Relaxed structures: I4/mmm TiAl3(112) on Pna21 ZnSiN2(010)

1 cell of TiAl3(112) on 1 of ZnSiN2(010), with [11-1] along [001]; the film is strained by −0.7% and −3.1% in the plane and +0.4% along its normal. The learned potential PET-MAD placed the film on the substrate, for up to three pairs of terminations. DFT then relaxed up to 6 Å on each side of the interface, with the rest of the substrate held and the rest of the film rigid, and the same atoms of each slab alone.

The interface (18 Al, 24 N, 12 Si, 6 Ti and 12 Zn atoms), relaxed in r2SCAN+rVV10:
72
Lattice="5.0186 0 0 0 5.2289 0 0 0 44.8" pbc="T T F"
N 0.751 2.886 6.985
Zn 4.914 4.562 7.297
N 3.003 4.673 7.37
Si 2.286 3.154 7.47
N 3.003 2.047 8.556
Si 2.498 0.385 8.727
Zn 5.012 2.131 8.663
N 0.764 0.284 8.902
N 3.273 4.958 10.15
Zn 2.506 3.071 10.338
Si 5.015 4.846 10.312
N 0.473 3.169 10.459
N 0.478 0.561 11.702
Zn 2.509 0.439 11.877
Si 0 2.233 11.858
N 3.28 2.323 12.025
N 0.771 2.906 13.259
Si 2.506 2.994 13.423
Zn 0 4.792 13.419
N 2.985 4.665 13.59
N 2.985 2.051 14.816
Si 2.506 0.38 14.983
Zn 0 2.178 14.987
N 0.771 0.291 15.147
N 3.28 4.938 16.381
Zn 2.51 3.051 16.541
Si 5.015 4.849 16.545
N 0.476 3.178 16.713
N 0.476 0.563 17.938
Zn 2.51 0.436 18.109
Si 5.015 2.235 18.105
N 3.28 2.323 18.269
N 0.773 2.901 19.506
Si 2.51 2.989 19.671
Zn 0.005 4.786 19.661
N 2.991 4.661 19.823
N 2.992 2.042 21.059
Si 2.515 0.37 21.217
Zn 0.003 2.158 21.222
N 0.78 0.276 21.389
N 3.301 4.899 22.598
Zn 2.509 3.022 22.822
Si 0.013 4.823 22.791
N 0.501 3.165 22.95
N 0.508 0.546 24.165
Zn 2.532 0.35 24.288
Si 4.976 2.202 24.292
N 3.273 2.253 24.452
Ti 0.682 0.507 26.289
Al 3.092 1.91 26.32
Al 0.611 3.149 26.512
Al 3.164 4.534 26.558
Al 2.076 0.565 28.721
Al 4.591 1.862 28.664
Ti 2.108 3.181 28.686
Al 4.619 4.473 28.764
Ti 3.531 0.597 31.002
Al 1.022 1.901 31.002
Al 3.531 3.211 31.003
Al 1.021 4.521 31.003
Al 4.961 0.596 33.292
Al 2.451 1.907 33.292
Ti 4.961 3.211 33.292
Al 2.453 4.515 33.292
Ti 1.382 0.597 35.605
Al 3.883 1.903 35.582
Al 1.34 3.211 35.551
Al 3.882 4.518 35.581
Ti 2.775 3.214 37.801
Al 2.948 0.6 37.919
Al 0.327 1.935 37.878
Al 0.326 4.494 37.876

The strained slab of I4/mmm TiAl3(112) alone (18 Al and 6 Ti atoms), relaxed in r2SCAN+rVV10:
24
Lattice="5.0186 0 0 0 5.2289 0 0 0 25.6" pbc="T T F"
Al 0.654 2.998 6.92
Al 3.254 1.655 7.041
Al 3.253 4.342 7.041
Ti 0.786 0.384 7.153
Al 4.688 1.694 9.347
Ti 2.167 2.998 9.311
Al 4.688 4.302 9.347
Al 2.203 0.383 9.387
Ti 3.592 0.384 11.655
Al 1.083 1.687 11.655
Al 3.592 2.998 11.655
Al 1.082 4.308 11.655
Al 0.003 0.383 13.944
Al 2.512 1.693 13.945
Ti 0.003 2.998 13.944
Al 2.513 4.302 13.944
Al 3.944 1.689 16.235
Al 1.401 2.998 16.203
Al 3.943 4.305 16.233
Ti 1.443 0.384 16.257
Al 0.388 1.721 18.531
Ti 2.836 3.001 18.453
Al 0.387 4.28 18.528
Al 3.009 0.387 18.572

The interface (18 Al, 24 N, 12 Si, 6 Ti and 12 Zn atoms), relaxed in r2SCAN+rVV10:
72
Lattice="5.0186 0 0 0 5.2289 0 0 0 44.8" pbc="T T F"
N 3.021 2.119 6.937
Zn 4.898 2.077 7.229
N 0.799 0.33 7.336
Si 2.425 0.675 7.443
N 3.295 4.924 8.527
Zn 2.499 3.094 8.619
Si 0.018 4.845 8.691
N 0.479 3.181 8.866
N 0.472 0.561 10.107
Zn 2.509 0.447 10.308
Si 5.011 2.239 10.264
N 3.272 2.33 10.411
N 0.766 2.91 11.662
Si 2.505 2.994 11.816
Zn 0 4.793 11.824
N 2.985 4.665 11.987
N 2.985 2.051 13.213
Si 2.506 0.38 13.38
Zn 0 2.178 13.384
N 0.771 0.291 13.544
N 3.28 4.938 14.778
Zn 2.51 3.051 14.938
Si 5.015 4.849 14.942
N 0.476 3.178 15.109
N 0.476 0.563 16.335
Zn 2.51 0.436 16.506
Si 5.015 2.235 16.502
N 3.28 2.323 16.666
N 0.771 2.906 17.9
Si 2.506 2.994 18.064
Zn 0 4.792 18.06
N 2.985 4.665 18.232
N 2.99 2.053 19.457
Si 2.509 0.382 19.622
Zn 0.004 2.184 19.636
N 0.772 0.296 19.784
N 3.283 4.933 21.012
Zn 2.513 3.056 21.176
Si 5.016 4.855 21.184
N 0.482 3.186 21.366
N 0.488 0.584 22.567
Zn 2.501 0.441 22.741
Si 5.016 2.247 22.765
N 3.284 2.286 22.894
N 0.772 2.934 24.157
Si 2.517 3.033 24.248
Zn 5.012 4.926 24.29
N 3.001 4.671 24.352
Al 0.532 3.083 26.153
Ti 3.198 4.559 26.297
Al 3.016 1.928 26.482
Al 0.663 0.471 26.612
Ti 4.562 1.881 28.663
Al 2.025 3.2 28.653
Al 4.546 4.497 28.745
Al 2.074 0.589 28.789
Al 3.487 0.535 31.008
Al 0.977 1.846 31.008
Al 3.485 3.156 31.009
Ti 0.977 4.46 31.008
Al 4.915 0.541 33.298
Ti 2.407 1.846 33.298
Al 4.917 3.15 33.298
Al 2.407 4.46 33.298
Al 1.329 0.537 35.588
Al 3.804 1.846 35.557
Al 1.327 3.153 35.587
Ti 3.846 4.461 35.611
Ti 0.22 1.849 37.806
Al 2.791 0.57 37.884
Al 2.79 3.129 37.882
Al 0.393 4.464 37.925
